Relaxed structures from a DFT study of these cases:
- the sublimation Cu2(C15H28N3)2(s) → Cu2(C15H28N3)2(g) (C15H28N3 has SMILES CN(C)C(=NC1CCCCC1)[N-]C1CCCCC1); molecular crystal, 2 formula units per primitive cell
- the sublimation 1/2 Cu2(C15H28N3)2(s) → CuC15H28N3(g) (C15H28N3 has SMILES CN(C)C(=NC1CCCCC1)[N-]C1CCCCC1); molecular crystal, 2 formula units per primitive cell
- solid Cu2(C15H28N3)2 (C15H28N3 has SMILES CN(C)C(=NC1CCCCC1)[N-]C1CCCCC1); molecular crystal, 2 formula units per primitive cell
- gaseous Cu2(C15H28N3)2 (C15H28N3 has SMILES CN(C)C(=NC1CCCCC1)[N-]C1CCCCC1); 2 formula units per primitive cell
- gaseous CuC15H28N3, the monomer of Cu2(C15H28N3)2 (C15H28N3 has SMILES CN(C)C(=NC1CCCCC1)[N-]C1CCCCC1); 2 formula units per primitive cell

They can include metastable forms, forms that only their symmetry keeps from distorting, and reference structures, such as a clean host or a free molecule. Many lattices were held, and may come from another functional.

The crystal (Cu2(C15H28N3)2), relaxed in rev-vdW-DF2 with the lattice free:
{"group": "P-1", "cell": {"a": 10.328, "b": 11.28, "c": 15.944, "alpha": 97.1, "beta": 107.45, "gamma": 112.65}, "sites": [["C", "2i", 0.0024, 0.8371, 0.535], ["C", "2i", 0.0318, 0.5093, 0.2091], ["C", "2i", 0.0337, 0.3921, 0.1508], ["C", "2i", 0.0695, 0.4028, 0.6012], ["C", "2i", 0.0737, 0.8471, 0.4631], ["C", "2i", 0.0843, 0.848, 0.8683], ["C", "2i", 0.0855, 0.7188, 0.4327], ["C", "2i", 0.0888, 0.637, 0.1787], ["C", "2i", 0.1395, 0.4121, 0.5286], ["C", "2i", 0.1535, 0.2848, 0.4986], ["C", "2i", 0.1623, 0.1924, 0.9211], ["C", "2i", 0.1798, 0.0813, 0.8668], ["C", "2i", 0.1909, 0.1127, 0.7772], ["C", "2i", 0.1911, 0.431, 0.1463], ["C", "2i", 0.2215, 0.9667, 0.0331], ["C", "2i", 0.2437, 0.5569, 0.1137], ["C", "2i", 0.2461, 0.6731, 0.176], ["C", "2i", 0.2939, 0.3296, 0.9396], ["C", "2i", 0.2996, 0.8127, 0.9631], ["C", "2i", 0.3092, 0.3602, 0.8511], ["C", "2i", 0.3186, 0.2447, 0.4302], ["C", "2i", 0.3223, 0.2486, 0.7943], ["C", "2i", 0.3625, 0.7369, 0.7326], ["C", "2i", 0.3802, 0.8776, 0.7658], ["C", "2i", 0.4272, 0.9634, 0.7029], ["C", "2i", 0.4315, 0.0359, 0.3099], ["C", "2i", 0.4521, 0.1774, 0.3448], ["C", "2i", 0.4812, 0.1748, 0.5419], ["C", "2i", 0.4946, 0.2604, 0.2791], ["C", "2i", 0.4987, 0.3978, 0.5841], ["Cu", "2i", 0.1016, 0.294, 0.3106], ["Cu", "2i", 0.1323, 0.1023, 0.2509], ["H", "2i", 0.0032, 0.8644, 0.4029], ["H", "2i", 0.0088, 0.6225, 0.1096], ["H", "2i", 0.0096, 0.0718, 0.4443], ["H", "2i", 0.0473, 0.6327, 0.9199], ["H", "2i", 0.0534, 0.1905, 0.8805], ["H", "2i", 0.0593, 0.4947, 0.6217], ["H", "2i", 0.0671, 0.426, 0.4673], ["H", "2i", 0.0766, 0.8273, 0.5977], ["H", "2i", 0.0818, 0.1109, 0.7365], ["H", "2i", 0.0838, 0.519, 0.7919], ["H", "2i", 0.0908, 0.7201, 0.2245], ["H", "2i", 0.105, 0.5269, 0.2809], ["H", "2i", 0.1225, 0.9866, 0.0222], ["H", "2i", 0.1325, 0.7254, 0.3788], ["H", "2i", 0.1467, 0.3952, 0.6635], ["H", "2i", 0.1543, 0.1727, 0.9858], ["H", "2i", 0.165, 0.5375, 0.0431], ["H", "2i", 0.1653, 0.7061, 0.4911], ["H", "2i", 0.186, 0.9347, 0.4898], ["H", "2i", 0.1874, 0.3459, 0.1015], ["H", "2i", 0.201, 0.0322, 0.737], ["H", "2i", 0.2076, 0.3695, 0.8104], ["H", "2i", 0.2288, 0.2715, 0.5589], ["H", "2i", 0.2356, 0.9223, 0.0912], ["H", "2i", 0.2517, 0.4998, 0.5537], ["H", "2i", 0.2656, 0.6862, 0.6662], ["H", "2i", 0.2724, 0.4477, 0.2155], ["H", "2i", 0.2728, 0.8717, 0.7694], ["H", "2i", 0.2772, 0.7518, 0.8965], ["H", "2i", 0.2786, 0.4083, 0.9779], ["H", "2i", 0.2853, 0.7646, 0.1533], ["H", "2i", 0.2876, 0.7488, 0.0103], ["H", "2i", 0.2878, 0.0808, 0.9071], ["H", "2i", 0.3237, 0.0632, 0.0527], ["H", "2i", 0.3263, 0.2683, 0.7287], ["H", "2i", 0.3287, 0.6959, 0.2459], ["H", "2i", 0.3324, 0.9879, 0.2442], ["H", "2i", 0.3327, 0.9236, 0.6354], ["H", "2i", 0.3332, 0.6764, 0.7796], ["H", "2i", 0.3563, 0.5824, 0.1108], ["H", "2i", 0.3762, 0.5543, 0.3934], ["H", "2i", 0.3965, 0.7925, 0.4429], ["H", "2i", 0.3973, 0.2162, 0.2125], ["H", "2i", 0.4007, 0.9762, 0.357], ["H", "2i", 0.401, 0.3319, 0.9842], ["H", "2i", 0.4078, 0.4574, 0.8663], ["H", "2i", 0.4159, 0.0801, 0.4879], ["H", "2i", 0.4188, 0.8908, 0.9913], ["H", "2i", 0.4304, 0.2461, 0.8311], ["H", "2i", 0.447, 0.0664, 0.7302], ["H", "2i", 0.4516, 0.7737, 0.5883], ["H", "2i", 0.4571, 0.4665, 0.5568], ["H", "2i", 0.4606, 0.1569, 0.6045], ["H", "2i", 0.4672, 0.9257, 0.8359], ["H", "2i", 0.4705, 0.3827, 0.6451], ["H", "2i", 0.4895, 0.6374, 0.695], ["N", "2i", 0.0068, 0.7234, 0.8117], ["N", "2i", 0.0538, 0.948, 0.8446], ["N", "2i", 0.1972, 0.8739, 0.952], ["N", "2i", 0.2138, 0.2898, 0.4259], ["N", "2i", 0.3135, 0.1733, 0.3539], ["N", "2i", 0.4331, 0.2734, 0.514]]}

A free molecule (30 C, 2 Cu, 56 H and 6 N atoms), relaxed in rev-vdW-DF2:
94
pbc="F F F"
H 1.254 -1.613 3.996
H 2.951 -2.172 4.115
H 1.618 -3.362 4.117
H 2.791 -3.465 0.589
H 2.407 -4.554 1.957
H 3.824 -3.47 2.051
H -2.819 0.937 -3.363
H -3.837 2.404 -3.221
H -2.431 2.397 -4.326
H -1.606 4.429 -2.947
H -1.225 4.141 -1.221
H -2.927 4.33 -1.747
H 3.478 3.549 2.553
H 4.994 3.211 3.408
H -2.485 -4.795 -1.428
H -2.494 -6.349 -0.575
H -3.411 2.248 3.81
H -4.921 3.147 3.57
H 2.421 -0.009 -6.403
H 2.419 -1.002 -4.935
H 5.199 1.02 2.242
H 5.041 2.321 1.051
H 3.956 1.254 4.543
H 2.989 2.706 4.845
H -0.355 -6.012 -1.861
H -0.055 -6.151 -0.122
H -1.853 -5.221 1.55
H -3.322 -4.48 0.898
H -2.905 4.604 3.178
H -3.891 4.447 1.715
H -5.162 2.192 1.283
H -5.005 0.883 2.465
H 0.272 -1.298 -6.162
H -0.01 0.45 -6.136
H 3.285 1.275 -4.414
H 1.816 2.009 -5.076
H 2.599 1.821 0.78
H 3.559 0.363 0.465
H 1.521 0.752 4.245
H 1.377 2.046 3.044
H 1.271 -4.256 -1.081
H -0.207 -3.515 -1.718
H -1.678 -2.724 1.666
H -1.979 -2.6 -0.077
H -1.465 4.172 1.16
H -1.321 2.855 2.335
H -3.549 0.466 0.445
H -2.571 0.635 1.915
H 0.151 -1.386 -3.662
H -1.327 -0.668 -4.323
H 1.668 1.895 -2.577
H 1.951 0.145 -2.618
H 3.127 -0.447 2.754
H 0.4 -3.981 1.244
H -3.1 2.815 -0.154
H -0.427 1.613 -3.844
C 1.268 -1.592 1.437
C -1.268 1.592 -1.437
N 1.979 -2.485 2.243
N -1.979 2.485 -2.243
N 1.273 -0.279 1.736
N 0.588 -2.056 0.372
N -1.256 1.768 -0.102
N -0.605 0.568 -2.006
Cu 0.009 0.815 0.895
Cu -0.009 -0.815 -0.895
C 1.955 -2.399 3.687
C 2.783 -3.549 1.683
C -2.8 2.034 -3.346
C -1.938 3.914 -2.024
C 4.1 2.735 2.972
C -2.01 -5.359 -0.603
C -4.037 2.747 3.046
C 1.947 -0.124 -5.414
C 4.498 1.779 1.844
C 3.302 2.003 4.055
C -0.513 -5.504 -0.894
C -2.242 -4.611 0.713
C -3.234 3.885 2.408
C -4.458 1.717 1.994
C 0.446 -0.384 -5.569
C 2.202 1.115 -4.55
C 3.27 1.077 1.256
C 2.078 1.297 3.463
C 0.188 -4.142 -0.894
C -1.539 -3.25 0.705
C -2.025 3.349 1.636
C -3.244 1.184 1.226
C -0.242 -0.504 -4.205
C 1.513 0.988 -3.188
C 2.464 0.334 2.336
C -0.033 -3.386 0.419
C -2.434 2.32 0.577
C 0.003 0.731 -3.332

A free molecule (30 C, 2 Cu, 56 H and 6 N atoms), relaxed in rev-vdW-DF2:
94
pbc="F F F"
H -1.82 5.202 0.141
H -1.126 5.14 1.786
H -2.118 3.777 1.183
H 1.747 4.12 -0.346
H 1.33 5.263 0.968
H 0.628 5.481 -0.661
H -1.593 -3.917 -1.507
H -0.413 -5.198 -1.921
H -1.375 -5.323 -0.42
H 1.866 -5.142 -0.689
H 0.911 -5.423 0.796
H 1.964 -3.98 0.67
H -4.101 1.188 -3.615
H -4.524 2.741 -4.358
H 4.009 0.781 3.823
H 4.294 2.176 4.879
H -4.564 -1.515 2.859
H -4.993 -3.1 3.528
H 5.223 -1.818 -4.048
H 4.656 -0.455 -3.067
H -2.25 3.631 -3.867
H -2.119 2.13 -4.797
H -4.238 3.901 -2.175
H -5.397 2.574 -2.002
H 5.155 2.587 2.548
H 3.88 3.736 2.984
H 1.943 2.935 4.562
H 1.96 1.267 5.157
H -5.455 -2.983 1.055
H -4.247 -4.221 1.435
H -2.608 -3.814 3.443
H -2.752 -2.314 4.372
H 5.697 -2.179 -1.601
H 4.606 -3.416 -2.243
H 2.912 -1.084 -4.732
H 2.916 -2.752 -4.138
H -1.665 0.833 -2.701
H -0.491 2.151 -2.868
H -3.759 2.597 -0.091
H -3.618 1.103 -1.032
H 3.503 2.858 0.669
H 3.51 1.193 1.275
H 0.318 1.54 3.259
H 1.607 0.4 2.831
H -3.514 -2.871 -0.543
H -3.649 -1.377 0.398
H -0.818 -2.201 2.754
H -2.04 -0.972 2.377
H 3.757 -0.92 -0.641
H 3.769 -2.584 -0.034
H 0.991 -1.491 -3.145
H 2.098 -0.261 -2.508
H -1.803 3.55 -1.319
H 1.479 3.347 2.049
H -1.734 -3.683 1.01
H 2.057 -3.214 -1.741
C -0.116 2.477 0.262
C 0.116 -2.477 -0.262
N -0.181 3.865 0.409
N 0.181 -3.865 -0.409
N -1.157 1.817 -0.279
N 0.987 1.818 0.664
N -1.049 -1.9 0.087
N 1.22 -1.735 -0.472
Cu -1.206 -0.045 -0.105
Cu 1.206 0.045 0.105
C -1.371 4.528 0.896
C 0.937 4.722 0.083
C -0.853 -4.612 -1.09
C 1.287 -4.638 0.111
C -3.912 2.277 -3.567
C 3.719 1.834 4.002
C -4.289 -2.586 2.851
C 4.482 -1.525 -3.287
C -2.424 2.538 -3.819
C -4.334 2.798 -2.19
C 4.077 2.668 2.769
C 2.216 1.897 4.288
C -4.426 -3.128 1.425
C -2.851 -2.737 3.358
C 4.682 -2.338 -2.004
C 3.059 -1.699 -3.828
C -1.562 1.936 -2.705
C -3.466 2.2 -1.079
C 3.258 2.237 1.549
C 1.403 1.464 3.065
C -3.426 -2.46 0.477
C -1.858 -2.065 2.407
C 3.634 -1.978 -0.947
C 2.017 -1.335 -2.767
C -1.974 2.457 -1.317
C 1.751 2.3 1.821
C -1.984 -2.606 0.972
C 2.207 -2.151 -1.476

A free molecule (15 C, 1 Cu, 28 H and 3 N atoms), relaxed in rev-vdW-DF2:
47
pbc="F F F"
H -1.436 1.45 1.607
H -2.712 0.222 1.857
H -1.319 0.296 2.973
H -0.986 -2.178 2.278
H -0.517 -2.491 0.581
H -2.231 -2.172 0.997
H 3.87 2.976 4.161
H 3.994 3.261 2.416
H -1.627 -1.989 -5.081
H -3.265 -2.628 -4.853
H 1.916 4.311 3.301
H 1.398 2.762 3.984
H 4.535 0.883 2.925
H 2.987 0.685 3.758
H -1.538 -4.097 -3.757
H -2.671 -3.428 -2.573
H -3.663 -1.033 -2.986
H -3.171 -0.144 -4.436
H 1.786 3.366 0.984
H 0.232 3.179 1.809
H 2.831 -0.237 1.439
H 3.352 1.318 0.76
H -0.325 -3.24 -1.724
H 0.155 -2.344 -3.173
H -1.954 0.693 -2.389
H -0.822 0.017 -3.578
H 0.802 0.812 2.353
H -1.903 -1.409 -1.111
Cu 1.442 0.743 -1.599
N 0.763 1.03 0.25
C -0.044 -0.033 0.054
N -0.918 -0.491 1.031
N 0.058 -0.621 -1.155
C -1.624 0.415 1.915
C -1.181 -1.902 1.224
C 3.409 2.729 3.19
C -2.408 -2.182 -4.321
C 1.959 3.219 3.146
C 3.486 1.222 2.929
C -1.859 -3.158 -3.276
C -2.813 -0.855 -3.672
C 1.285 2.847 1.822
C 2.807 0.854 1.606
C -0.696 -2.541 -2.493
C -1.648 -0.244 -2.887
C 1.35 1.341 1.546
C -1.086 -1.214 -1.834

A free molecule (15 C, 1 Cu, 28 H and 3 N atoms), relaxed in rev-vdW-DF2:
47
pbc="F F F"
H -2.307 -0.318 -0.588
H -1.998 -0.494 -2.34
H -2.191 -1.95 -1.32
H 0.1 -2.48 -2.363
H 1.506 -1.568 -1.746
H 0.482 -0.875 -3.049
H 2.641 4.298 -3.761
H 2.042 4.545 -2.111
H -2.069 -2.01 4.888
H -2.873 -3.538 4.487
H 4.299 3.5 -2.036
H 3.749 2.178 -3.077
H 0.236 3.584 -3.532
H 1.279 2.226 -3.978
H -4.119 -1.563 3.546
H -3.543 -2.641 2.266
H -1.279 -3.924 2.616
H -0.383 -3.676 4.122
H 2.692 2.804 -0.246
H 3.743 1.445 -0.682
H -0.302 1.546 -2.169
H 0.277 2.861 -1.129
H -3.082 -0.257 1.659
H -2.179 -0.023 3.163
H 0.635 -2.363 2.221
H 0.053 -1.286 3.506
H 1.992 0.544 -2.159
H -1.414 -1.96 0.919
Cu 1.052 1.089 1.763
N 1.313 0.565 -0.142
C 0.174 -0.154 -0.036
N -0.357 -0.896 -1.083
N -0.423 -0.111 1.173
C -1.786 -0.922 -1.34
C 0.477 -1.472 -2.114
C 2.299 3.768 -2.856
C -2.323 -2.687 4.051
C 3.419 2.887 -2.294
C 1.049 2.937 -3.162
C -3.207 -1.936 3.05
C -1.03 -3.169 3.386
C 2.947 2.104 -1.066
C 0.584 2.157 -1.927
C -2.448 -0.777 2.398
C -0.277 -2.007 2.732
C 1.702 1.263 -1.364
C -1.152 -1.243 1.725
